Relaxed point defects in SrGeCu2S4 (P3121)

Each is one defect in a periodic cell, named by the atoms that it adds and removes. Nearby atoms may have rearranged, and its site needn't be the most stable one. Unless it was free, the lattice is the bulk crystal's, which may come from another functional.

One S vacancy (Cu18Ge9S35Sr9, charge +2), relaxed in r2SCAN:
71
Lattice="9.2083 5.3164 0 0 10.6328 0 0 0 15.2052" pbc="T T T"
S 7.862 6.559 0.031
Ge 3.967 6.828 0
S 1.704 10.091 0.009
S 7.866 10.07 0.015
S 4.783 4.746 0.052
Ge 0.932 1.61 0.228
Cu 3.736 10.206 1.092
Cu 6.83 4.901 1.152
Cu 0.529 5.341 1.212
S 7.54 13.42 1.739
S 4.416 8.128 1.753
Sr 1.368 8.342 2.508
Sr 7.372 8.258 2.492
Sr 4.539 2.932 2.575
S 6.042 5.493 3.309
S 9.12 10.662 3.325
S 3.043 10.896 3.264
Cu 7.702 12.428 3.842
Cu 4.575 7.156 3.878
Cu 1.614 1.618 4.299
S 2.729 3.512 4.979
Ge 7.451 5.289 5.028
S 8.748 7.132 5.005
S 5.728 8.835 5.032
Ge 4.399 10.63 5.05
S 8.824 14.151 4.982
Ge 1.345 5.271 5.053
S 2.633 7.089 5.06
S 5.781 12.386 5.105
Cu 4.642 3.467 6.234
Cu 1.541 8.792 6.23
Cu 7.669 8.801 6.257
S -0.001 5.084 6.82
S 6.128 5.104 6.813
S 3.003 10.456 6.787
Sr 1.366 2.395 7.634
Sr 4.43 7.658 7.599
Sr 7.523 13.002 7.607
S 7.53 7.831 8.378
S 1.377 7.853 8.367
S 4.44 13.155 8.366
Cu 3.789 11.036 8.936
Cu 0.735 5.739 8.953
Cu 6.857 5.727 8.956
Ge 3.957 3.793 10.139
S 4.833 5.852 10.107
Ge 0.878 9.126 10.134
Ge 7.016 9.112 10.134
S 1.779 11.182 10.127
S 7.9 11.166 10.088
S 1.733 4.092 10.183
S 4.793 9.396 10.175
S 7.87 14.723 10.178
Cu 0.843 2.245 11.337
Cu 3.9 7.561 11.312
Cu 6.988 12.861 11.306
S 1.742 8.04 11.878
S 7.884 8.025 11.893
S 4.816 13.336 11.882
Sr 0.341 5.307 12.645
Sr 6.5 5.304 12.667
Sr 3.404 10.636 12.686
S 4.814 7.903 13.444
S 7.866 13.23 13.442
S 1.674 2.615 13.509
Cu 3.845 3.063 13.995
Cu 6.972 8.291 14.038
Cu 0.805 8.386 13.999
S 1.749 6.564 15.071
S 4.78 11.889 15.176
Ge 7 12.14 15.188

One S vacancy (Cu18Ge9S35Sr9), loosely relaxed in r2SCAN:
71
Lattice="9.2083 5.3164 0 0 10.6328 0 0 0 15.2052" pbc="T T T"
S 7.868 10.071 0.01
S 4.8 4.76 0.057
S 1.681 10.153 0.059
Ge 0.978 1.757 0.396
Cu 3.745 10.215 1.075
Cu 6.865 4.939 1.184
Cu 0.55 5.302 1.204
S 4.424 8.133 1.746
S 7.541 13.426 1.738
Sr 7.405 8.199 2.429
Sr 4.523 2.923 2.532
Sr 1.364 8.365 2.46
S 6.038 5.478 3.316
S 9.113 10.647 3.314
S 3.043 10.879 3.282
Cu 7.714 12.417 3.833
Cu 4.582 7.154 3.865
Cu 1.626 1.634 4.299
S 2.729 3.516 4.977
Ge 1.336 5.27 5.038
Ge 7.449 5.281 5.033
S 2.628 7.087 5.037
S 8.753 7.112 5.002
S 5.74 8.829 5.018
S 8.827 14.144 4.986
Ge 4.405 10.621 5.053
S 5.781 12.381 5.096
Cu 4.642 3.452 6.23
Cu 1.546 8.781 6.226
Cu 7.685 8.774 6.244
S 6.122 5.097 6.815
S 3.019 10.436 6.798
S 9.193 10.402 6.803
Sr 1.362 2.393 7.645
Sr 4.433 7.677 7.611
Sr 7.521 13.001 7.617
S 1.377 7.83 8.361
S 7.509 7.829 8.371
S 4.446 13.154 8.376
Cu 0.716 5.714 8.956
Cu 6.848 5.719 8.967
Cu 3.773 11.041 8.953
S 4.82 5.854 10.109
Ge 0.875 9.113 10.125
Ge 7.002 9.107 10.14
S 1.735 11.177 10.088
S 7.885 11.163 10.087
Ge 3.952 3.793 10.151
S 1.729 4.07 10.176
S 4.783 9.408 10.187
S 7.864 14.712 10.177
Cu 3.91 7.571 11.335
Cu 6.976 12.868 11.315
Cu 0.873 2.226 11.391
S 1.728 8.024 11.866
S 7.882 8.016 11.87
S 4.806 13.335 11.892
Sr 0.358 5.282 12.658
Sr 6.522 5.312 12.705
Sr 3.303 10.677 12.725
S 7.889 13.22 13.436
S 1.679 2.632 13.536
S 4.807 7.929 13.457
Cu 3.838 3.096 14.017
Cu 6.988 8.299 14.025
Cu 0.831 8.444 14.011
S 1.745 6.574 15.079
S 7.921 6.54 15.176
Ge 3.966 6.83 15.195
S 4.792 11.896 15.165
Ge 7.012 12.148 15.179

One S vacancy (Cu18Ge9S35Sr9, charge +1, atomic moments summing to 0.8 μB), relaxed in r2SCAN:
71
Lattice="9.2083 5.3164 0 0 10.6328 0 0 0 15.2052" pbc="T T T"
S 7.87 10.072 0.015
S 4.79 4.752 0.057
S 1.683 10.134 0.05
Ge 0.968 1.711 0.34
Cu 3.74 10.212 1.084
Cu 6.848 4.924 1.173
Cu 0.545 5.323 1.211
S 4.422 8.132 1.749
S 7.533 13.422 1.737
Sr 7.391 8.223 2.458
Sr 1.367 8.356 2.485
Sr 4.528 2.923 2.559
S 6.042 5.483 3.318
S 9.116 10.652 3.321
S 3.041 10.883 3.282
Cu 7.71 12.42 3.834
Cu 4.577 7.152 3.869
Cu 1.618 1.628 4.304
S 2.728 3.51 4.981
Ge 1.342 5.269 5.045
Ge 7.452 5.282 5.038
S 2.63 7.087 5.048
S 8.747 7.121 5.007
S 5.734 8.827 5.022
S 8.826 14.143 4.982
Ge 4.404 10.621 5.055
S 5.781 12.38 5.098
Cu 4.643 3.455 6.23
Cu 1.543 8.786 6.227
Cu 7.673 8.79 6.25
S 6.121 5.099 6.817
S 3.014 10.44 6.795
S 9.199 10.4 6.809
Sr 1.365 2.39 7.636
Sr 4.432 7.667 7.602
Sr 7.522 13.002 7.607
S 1.377 7.84 8.362
S 7.519 7.832 8.377
S 4.449 13.153 8.373
Cu 0.722 5.727 8.948
Cu 3.786 11.038 8.945
Cu 6.854 5.723 8.962
Ge 3.953 3.794 10.141
S 4.827 5.852 10.108
Ge 0.875 9.116 10.128
Ge 7.011 9.113 10.138
S 1.759 11.176 10.108
S 7.892 11.168 10.087
S 1.728 4.083 10.171
S 4.791 9.402 10.184
S 7.865 14.715 10.177
Cu 3.905 7.568 11.321
Cu 6.981 12.867 11.316
Cu 0.859 2.238 11.365
S 1.734 8.028 11.87
S 7.886 8.031 11.889
S 4.809 13.338 11.889
Sr 0.353 5.302 12.652
Sr 6.518 5.312 12.686
Sr 3.344 10.651 12.715
S 4.81 7.916 13.447
S 7.882 13.236 13.442
S 1.676 2.625 13.517
Cu 3.841 3.086 14.006
Cu 6.975 8.3 14.037
Cu 0.832 8.424 14.007
S 1.752 6.569 15.076
S 7.891 6.547 15.198
Ge 3.969 6.832 15.2
S 4.786 11.892 15.172
Ge 7.008 12.145 15.178

One S vacancy (Cu18Ge9S35Sr9, charge -2), loosely relaxed in r2SCAN:
71
Lattice="9.2083 5.3164 0 0 10.6328 0 0 0 15.2052" pbc="T T T"
Ge 0.901 1.535 0.025
S 7.883 6.582 0.027
S 4.911 11.801 0.028
S 1.354 6.349 0.096
Ge 7.271 11.704 0.279
Cu 6.772 4.923 1.179
Cu 3.777 10.236 1.19
Cu 9.201 10.351 1.209
S 1.184 2.977 1.722
S 4.392 8.097 1.68
S 7.529 13.493 1.763
Sr 4.411 2.981 2.35
Sr 1.33 8.197 2.408
Sr 7.306 8.219 2.542
S 6.005 5.531 3.35
S 2.899 10.864 3.286
S 8.877 10.765 3.44
Cu 1.457 1.927 3.771
Cu 4.475 7.218 3.808
Cu 7.594 12.588 3.874
S 2.63 3.562 4.998
Ge 1.227 5.306 5.044
Ge 4.295 10.677 5.014
Ge 7.418 5.322 5.067
S 2.569 7.1 5.069
S 8.751 7.12 5.073
S 5.648 8.875 5.061
S 5.642 12.464 5.066
S 8.797 14.191 5.072
Cu 4.556 3.524 6.233
Cu 7.621 8.796 6.242
Cu 1.523 8.794 6.282
S 2.969 10.475 6.802
S 6.084 5.119 6.859
S 9.137 10.423 6.857
Sr 1.374 2.393 7.592
Sr 4.44 7.665 7.604
Sr 7.505 13.002 7.604
S 1.433 7.813 8.413
S 7.576 7.787 8.363
S 4.482 13.199 8.373
Cu 3.839 11.082 8.883
Cu 0.747 5.711 8.968
Cu 6.899 5.687 9.011
S 4.857 9.416 10.02
Ge 7.071 9.083 10.118
S 1.836 11.136 10.074
S 7.92 11.156 10.078
Ge 4.034 3.835 10.169
S 1.816 4.105 10.173
S 4.918 5.893 10.23
Ge 0.972 9.067 10.214
S 7.948 14.673 10.233
Cu 1.053 2.21 11.314
Cu 7.082 12.797 11.418
Cu 4.121 7.694 11.46
S 8.104 7.985 11.785
S 4.877 13.323 11.881
S 1.874 8.021 11.971
Sr 0.435 5.333 12.689
Sr 3.498 10.725 12.712
Sr 6.569 5.114 12.82
S 5.15 8.507 13.352
S 1.824 2.61 13.481
S 7.845 13.005 13.575
Cu 7.194 8.076 13.811
Cu 4.048 3.008 14.086
Cu 0.777 8.288 14.118
Ge 3.769 7.003 14.823
S 4.818 4.824 15.191
S 1.723 10.077 15.202

One S vacancy (Cu18Ge9S35Sr9, charge -1, atomic moments summing to 0.7 μB), relaxed in r2SCAN:
71
Lattice="9.2083 5.3164 0 0 10.6328 0 0 0 15.2052" pbc="T T T"
Ge 0.873 1.574 0.015
S 4.833 4.709 0.006
S 7.845 6.629 0.032
S 1.708 10.122 0.033
Ge 7.372 11.719 0.226
Cu 0.23 5.103 1.135
Cu 6.817 4.918 1.18
Cu 3.777 10.278 1.199
S 1.234 2.992 1.712
S 7.57 13.48 1.739
S 4.463 8.187 1.806
Sr 4.469 2.9 2.391
Sr 1.333 8.281 2.482
Sr 7.405 8.271 2.588
S 6.035 5.529 3.33
S 2.929 10.886 3.305
S 9.001 10.83 3.373
Cu 1.474 1.949 3.786
Cu 4.548 7.208 3.888
Cu 7.612 12.576 3.852
S 2.664 3.575 4.986
Ge 1.275 5.323 5.045
Ge 4.329 10.671 5.042
Ge 7.427 5.33 5.059
S 2.606 7.119 5.079
S 8.772 7.123 5.088
S 5.696 8.885 5.09
S 5.682 12.453 5.069
S 8.802 14.2 5.056
Cu 4.578 3.511 6.229
Cu 1.525 8.808 6.263
Cu 7.655 8.806 6.266
S 6.079 5.131 6.833
S 9.159 10.434 6.836
S 2.984 10.468 6.811
Sr 1.38 2.396 7.58
Sr 4.428 7.685 7.616
Sr 7.501 13.01 7.581
S 1.398 7.839 8.39
S 7.544 7.809 8.391
S 4.469 13.165 8.364
Cu 3.791 11.057 8.926
Cu 0.738 5.725 8.954
Cu 6.865 5.698 8.974
S 7.898 11.176 10.05
Ge 7.033 9.118 10.124
S 4.815 9.42 10.13
S 1.772 11.174 10.087
Ge 3.994 3.789 10.15
S 1.775 4.093 10.16
S 4.875 5.845 10.174
Ge 0.906 9.114 10.157
S 7.893 14.691 10.201
Cu 3.966 7.587 11.329
Cu 0.957 2.239 11.351
Cu 7.069 12.807 11.4
S 1.78 8.05 11.898
S 8.003 8.085 11.857
S 4.856 13.285 11.869
Sr 0.433 5.372 12.632
Sr 3.472 10.634 12.733
Sr 6.522 5.107 12.772
S 4.825 8.046 13.407
S 1.812 2.614 13.472
S 7.876 13.045 13.547
Cu 6.959 8.025 13.797
Cu 0.789 8.397 14.043
Cu 4.036 2.917 14.065
S 1.546 6.499 15.187
Ge 3.895 6.848 15.192
S 4.986 11.728 15.184

One S vacancy (Cu18Ge9S35Sr9, charge +1, atomic moments summing to 0.7 μB), relaxed in HSE06:
71
Lattice="9.2083 5.3164 0 0 10.6328 0 0 0 15.2052" pbc="T T T"
S 7.889 6.594 0.032
S 1.717 10.111 0.015
S 7.873 10.092 0.033
S 4.812 4.779 0.061
Ge 0.915 1.575 0.154
Cu 3.793 10.2 1.064
Cu 6.894 4.908 1.19
Cu 0.581 5.332 1.239
S 4.411 8.104 1.743
S 7.572 13.394 1.731
Sr 1.387 8.349 2.51
Sr 7.336 8.259 2.521
Sr 4.59 2.922 2.577
S 6.061 5.473 3.327
S 9.135 10.605 3.346
S 3.062 10.88 3.27
Cu 7.706 12.376 3.84
Cu 4.545 7.11 3.873
Cu 1.608 1.606 4.302
S 2.719 3.523 4.968
Ge 7.456 5.29 5.036
S 8.728 7.118 5.015
S 5.691 8.837 5.036
Ge 4.397 10.639 5.049
S 8.802 14.152 4.983
Ge 1.348 5.266 5.056
S 2.6 7.086 5.069
S 5.772 12.375 5.122
Cu 4.625 3.49 6.249
Cu 1.512 8.823 6.253
Cu 7.652 8.819 6.269
S 0.011 5.094 6.804
S 6.14 5.119 6.801
S 3.017 10.471 6.773
Sr 4.432 7.679 7.617
Sr 7.528 13.014 7.623
Sr 1.372 2.411 7.659
S 7.529 7.846 8.394
S 1.388 7.867 8.389
S 4.451 13.174 8.387
Cu 0.759 5.731 8.948
Cu 6.894 5.714 8.946
Cu 3.813 11.036 8.928
Ge 3.947 3.8 10.135
S 4.831 5.832 10.09
Ge 0.878 9.127 10.137
Ge 7.018 9.111 10.135
S 7.891 11.15 10.078
S 1.763 11.162 10.103
S 1.747 4.08 10.206
S 4.814 9.387 10.182
S 7.885 14.705 10.196
Cu 3.899 7.53 11.33
Cu 6.957 12.838 11.324
Cu 0.84 2.212 11.36
S 1.719 8.033 11.858
S 7.861 8.022 11.868
S 4.777 13.346 11.87
Sr 0.316 5.327 12.64
Sr 6.468 5.311 12.657
Sr 3.395 10.643 12.666
S 1.663 2.655 13.537
S 4.785 7.91 13.467
S 7.846 13.232 13.453
Cu 3.836 3.125 13.991
Cu 6.954 8.341 14.016
Cu 0.795 8.436 13.979
S 1.762 6.581 15.063
Ge 3.961 6.821 15.202
S 4.81 11.917 15.161
Ge 7.012 12.144 15.186

One S vacancy (Cu18Ge9S35Sr9), relaxed in HSE06:
71
Lattice="9.2083 5.3164 0 0 10.6328 0 0 0 15.2052" pbc="T T T"
S 7.873 10.087 0.034
S 4.805 4.772 0.069
S 1.668 10.185 0.07
Ge 0.968 1.768 0.396
Cu 3.77 10.194 1.037
Cu 6.91 4.931 1.188
Cu 0.606 5.273 1.224
S 4.43 8.107 1.737
S 7.553 13.398 1.73
Sr 7.375 8.184 2.432
Sr 1.376 8.371 2.442
Sr 4.562 2.916 2.538
S 6.058 5.451 3.324
S 9.125 10.602 3.331
S 3.074 10.867 3.264
Cu 7.704 12.377 3.829
Cu 4.559 7.111 3.857
Cu 1.609 1.615 4.257
S 2.713 3.525 4.953
Ge 1.339 5.271 5.035
Ge 7.454 5.279 5.032
S 2.6 7.086 5.044
S 8.731 7.105 5.008
S 5.709 8.836 5.008
Ge 4.407 10.632 5.04
S 8.808 14.148 4.973
S 5.765 12.382 5.107
Cu 4.617 3.484 6.245
Cu 1.521 8.818 6.242
Cu 7.66 8.808 6.256
S 0.005 5.096 6.788
S 6.136 5.114 6.799
S 3.035 10.46 6.77
Sr 1.368 2.404 7.649
Sr 4.439 7.69 7.618
Sr 7.523 13.007 7.618
S 1.383 7.859 8.381
S 7.514 7.852 8.391
S 4.45 13.173 8.391
Cu 0.757 5.72 8.944
Cu 3.801 11.041 8.94
Cu 6.889 5.716 8.953
Ge 3.954 3.8 10.149
S 4.829 5.836 10.099
Ge 0.874 9.118 10.135
Ge 7.002 9.115 10.142
S 7.894 11.146 10.078
S 1.739 11.159 10.085
S 1.748 4.062 10.184
S 4.799 9.396 10.194
S 7.879 14.696 10.189
Cu 3.895 7.539 11.344
Cu 6.958 12.836 11.331
Cu 0.86 2.197 11.404
S 1.706 8.027 11.862
S 7.858 8.027 11.864
S 4.78 13.341 11.879
Sr 0.351 5.276 12.668
Sr 6.51 5.312 12.713
Sr 3.289 10.683 12.743
S 4.781 7.925 13.468
S 7.867 13.213 13.454
S 1.651 2.636 13.554
Cu 3.808 3.139 13.999
Cu 6.966 8.323 14.027
Cu 0.812 8.482 14.006
S 1.766 6.586 15.076
S 7.935 6.552 15.172
Ge 3.97 6.823 15.198
S 4.81 11.918 15.154
Ge 7.013 12.141 15.185

One S vacancy (Cu18Ge9S35Sr9, charge +2), loosely relaxed in HSE06:
71
Lattice="9.2083 5.3164 0 0 10.6328 0 0 0 15.2052" pbc="T T T"
S 4.822 4.776 0.071
S 7.867 6.628 0.106
S 7.879 10.091 0.053
Cu 6.887 4.878 1.208
Cu 3.882 10.22 1.151
Cu 0.577 5.385 1.257
S 4.388 8.095 1.75
S 7.595 13.395 1.739
Sr 4.609 2.944 2.62
Sr 1.385 8.319 2.586
Sr 7.298 8.351 2.619
S 6.076 5.505 3.313
S 3.032 10.891 3.274
S 9.137 10.628 3.356
Cu 4.54 7.109 3.889
Cu 7.696 12.384 3.857
Cu 1.619 1.619 4.364
S 2.723 3.543 4.971
Ge 7.459 5.304 5.035
S 8.725 7.136 5.017
S 8.797 14.163 4.984
Ge 1.347 5.278 5.073
S 2.606 7.093 5.088
S 5.669 8.853 5.06
Ge 4.378 10.656 5.057
S 5.764 12.381 5.121
Cu 4.622 3.497 6.258
Cu 1.498 8.829 6.266
Cu 7.638 8.825 6.282
S 0.005 5.097 6.807
S 6.136 5.124 6.789
S 2.994 10.487 6.767
Sr 4.416 7.66 7.608
Sr 7.521 13.017 7.616
Sr 1.366 2.417 7.67
S 7.541 7.835 8.396
S 1.372 7.875 8.396
S 4.443 13.167 8.387
Cu 6.896 5.703 8.932
Cu 3.809 11.024 8.915
Cu 0.747 5.738 8.953
Ge 3.935 3.801 10.122
S 4.824 5.826 10.072
Ge 0.877 9.137 10.146
Ge 7.026 9.105 10.126
S 4.823 9.36 10.149
S 1.781 11.166 10.135
S 7.874 11.153 10.073
S 1.74 4.097 10.231
S 7.883 14.707 10.202
Cu 0.833 2.235 11.334
Cu 3.898 7.511 11.312
Cu 6.953 12.84 11.323
S 1.729 8.031 11.857
S 7.859 8.009 11.878
S 4.764 13.342 11.865
Sr 6.411 5.303 12.604
Sr 0.264 5.376 12.603
Sr 3.528 10.596 12.58
S 4.797 7.887 13.458
S 7.829 13.253 13.462
S 1.69 2.706 13.579
Cu 3.913 3.078 14.007
Cu 0.795 8.385 13.967
Cu 6.949 8.382 13.991
Ge 0.763 1.261 14.854
S 1.769 6.549 15.038
Ge 3.96 6.815 15.196
S 1.8 10.058 15.173
S 4.822 11.905 15.174
Ge 7.027 12.147 15.199
